Relaxed point defects in BaSrTi2O6 (P4/mmm)

Each is one defect in a periodic cell, named by the atoms that it adds and removes. Nearby atoms may have rearranged, and its site needn't be the most stable one. Unless it was free, the lattice is the bulk crystal's, which may come from another functional.

One O vacancy (Ba8O47Sr8Ti16), relaxed in r2SCAN:
79
Lattice="0 7.9029 -7.8995 7.9029 0 -7.8995 0 -7.9029 -7.8995" pbc="T T T"
O 5.928 0.003 -21.663
Sr 7.837 -0.066 -19.749
Ti 5.927 -1.976 -17.808
O 5.928 0.003 -17.834
Ti 5.909 1.976 -17.827
Ba 3.974 -3.929 -15.796
Ba 7.881 -3.929 -15.802
O 5.927 -1.976 -15.799
Ba 3.974 -0.022 -15.802
Ba 7.881 -0.022 -15.796
O 1.976 1.976 -15.763
O 5.927 1.976 -15.799
Ba 7.881 3.974 -15.796
Ti 1.976 1.976 -13.963
O 3.942 -5.927 -13.782
Ti 5.909 -5.927 -13.771
O 1.976 -3.961 -13.782
O 5.928 -3.955 -13.764
O 0.003 -1.974 -13.764
Ti 1.976 -1.994 -13.771
O 3.948 -1.974 -13.764
Ti 5.927 -1.976 -13.79
O 5.926 0.003 -13.764
Ti 5.945 1.976 -13.771
O 5.926 3.948 -13.764
O 3.948 5.926 -13.764
Ti 5.927 5.927 -13.79
O 1.976 0.058 -13.619
O 0.058 1.976 -13.619
O 3.893 1.976 -13.619
O 1.976 3.893 -13.619
O 5.859 -5.927 -11.849
Sr 3.969 -3.934 -11.849
Sr 7.837 -3.885 -11.849
O 1.976 -2.044 -11.849
O 5.927 -1.976 -11.849
Sr 4.018 -0.066 -11.849
Sr 7.885 -0.018 -11.849
O 5.995 1.976 -11.849
Sr 4.018 4.018 -11.849
Sr 7.885 3.969 -11.849
O 5.927 5.927 -11.849
Sr 3.969 7.885 -11.849
O 1.976 0.058 -10.08
O 0.058 1.976 -10.08
O 3.893 1.976 -10.08
O 1.976 3.893 -10.08
Ti 1.976 -5.927 -9.965
O 3.942 -5.927 -9.916
O 1.976 -3.961 -9.916
O 5.928 -3.955 -9.935
O 0.003 -1.974 -9.935
Ti 1.976 -1.994 -9.927
O 3.948 -1.974 -9.935
Ti 5.927 -1.976 -9.908
O 5.926 0.003 -9.935
Ti 5.945 1.976 -9.927
O 5.926 3.948 -9.935
Ti 1.976 5.945 -9.927
O 3.948 5.926 -9.935
Ti 1.976 1.976 -9.736
Ba 3.974 -3.929 -7.903
O 1.976 -1.976 -7.899
O 5.927 -1.976 -7.899
Ba 3.974 -0.022 -7.896
Ba 7.881 -0.022 -7.903
O 1.976 1.976 -7.935
O 5.927 1.976 -7.899
O 1.976 5.927 -7.899
O 0.003 -1.977 -5.864
Ti 1.976 -1.958 -5.872
O 1.976 0.009 -5.883
O 0.009 1.976 -5.883
Ti 1.976 1.976 -5.833
O 1.976 -1.908 -3.95
O 1.976 1.976 -3.95
O 0.003 -1.977 -2.035
O 1.976 0.009 -2.017
O 0.009 1.976 -2.017
